Relaxed crystal structures

NaNiF3 (Cmcm), relaxed in PBE:
{"group": "Cmcm", "cell": {"a": 3.069, "b": 10.142, "c": 7.478}, "sites": [["Na", "4c", 0, 0.2551, 0.25], ["Ni", "4a", 0, 0, 0], ["F", "4c", 0, 0.9257, 0.25], ["F", "8f", 0, 0.3726, 0.5561]]}

NiFeOF3 (Amm2), relaxed in PBE:
{"group": "Amm2", "cell": {"a": 3.068, "b": 6.812, "c": 6.548}, "sites": [["Ni", "2a", 0, 0, 0], ["Fe", "2b", 0.5, 0, 0.4557], ["O", "2a", 0, 0, 0.2963], ["F", "2a", 0, 0, 0.6916], ["F", "4e", 0.5, 0.1977, 0.9943]]}

MgNiMnF6 (C2/m), relaxed in PBE:
{"group": "C2/m", "cell": {"a": 9.267, "b": 6.797, "c": 7.487, "beta": 112.04}, "sites": [["Ni", "2a", 0, 0, 0], ["Ni", "2c", 0, 0, 0.5], ["Mn", "4i", 0.33, 0, 0.3316], ["Mg", "4i", 0.3335, 0, 0.8383], ["F", "4i", 0.8974, 0, 0.2002], ["F", "4i", 0.2325, 0, 0.546], ["F", "4i", 0.4377, 0, 0.128], ["F", "4h", 0, 0.2965, 0.5], ["F", "8j", 0.3404, 0.2983, 0.8415]]}

LiNiFeF6 (C2/m), relaxed in PBE:
{"group": "C2/m", "cell": {"a": 8.974, "b": 6.79, "c": 7.225, "beta": 111.12}, "sites": [["Ni", "2a", 0, 0, 0], ["Ni", "2c", 0, 0, 0.5], ["Fe", "4i", 0.3285, 0, 0.3206], ["Li", "4i", 0.335, 0, 0.8435], ["F", "4i", 0.9033, 0, 0.2064], ["F", "4i", 0.2313, 0, 0.5234], ["F", "4i", 0.4379, 0, 0.1417], ["F", "4h", 0, 0.3063, 0.5], ["F", "8j", 0.3285, 0.3086, 0.8325]]}

LiNiFeF6 (Cm), relaxed in PBE:
{"group": "Cm", "cell": {"a": 8.979, "b": 6.78, "c": 7.237, "beta": 111.16}, "sites": [["Ni", "2a", 0, 0, 0], ["Ni", "2a", 0.6723, 0, 0.171], ["Fe", "2a", 0.3359, 0, 0.3439], ["Fe", "2a", 0.6726, 0, 0.6775], ["Li", "2a", 0.0092, 0, 0.519], ["Li", "2a", 0.3203, 0, 0.836], ["F", "2a", 0.9015, 0, 0.2031], ["F", "2a", 0.1003, 0, 0.8075], ["F", "2a", 0.2371, 0, 0.5332], ["F", "2a", 0.4426, 0, 0.1504], ["F", "2a", 0.5728, 0, 0.8765], ["F", "2a", 0.7623, 0, 0.4682], ["F", "4b", 0.0034, 0.3108, 0.5092], ["F", "4b", 0.3298, 0.3089, 0.8321], ["F", "4b", 0.677, 0.3054, 0.1771]]}

MgNiMnF6 (Cm), relaxed in PBE:
{"group": "Cm", "cell": {"a": 9.27, "b": 6.791, "c": 7.486, "beta": 111.99}, "sites": [["Ni", "2a", 0, 0, 0], ["Ni", "2a", 0.6655, 0, 0.1611], ["Mn", "2a", 0.3294, 0, 0.3319], ["Mn", "2a", 0.6701, 0, 0.6688], ["Mg", "2a", -0.0008, 0, 0.4994], ["Mg", "2a", 0.3336, 0, 0.8392], ["F", "2a", 0.8999, 0, 0.2019], ["F", "2a", 0.1021, 0, 0.7985], ["F", "2a", 0.2296, 0, 0.5462], ["F", "2a", 0.4361, 0, 0.1292], ["F", "2a", 0.5613, 0, 0.8693], ["F", "2a", 0.77, 0, 0.457], ["F", "4b", -0.0009, 0.2944, 0.5005], ["F", "4b", 0.3408, 0.298, 0.8407], ["F", "4b", 0.6601, 0.2999, 0.1598]]}
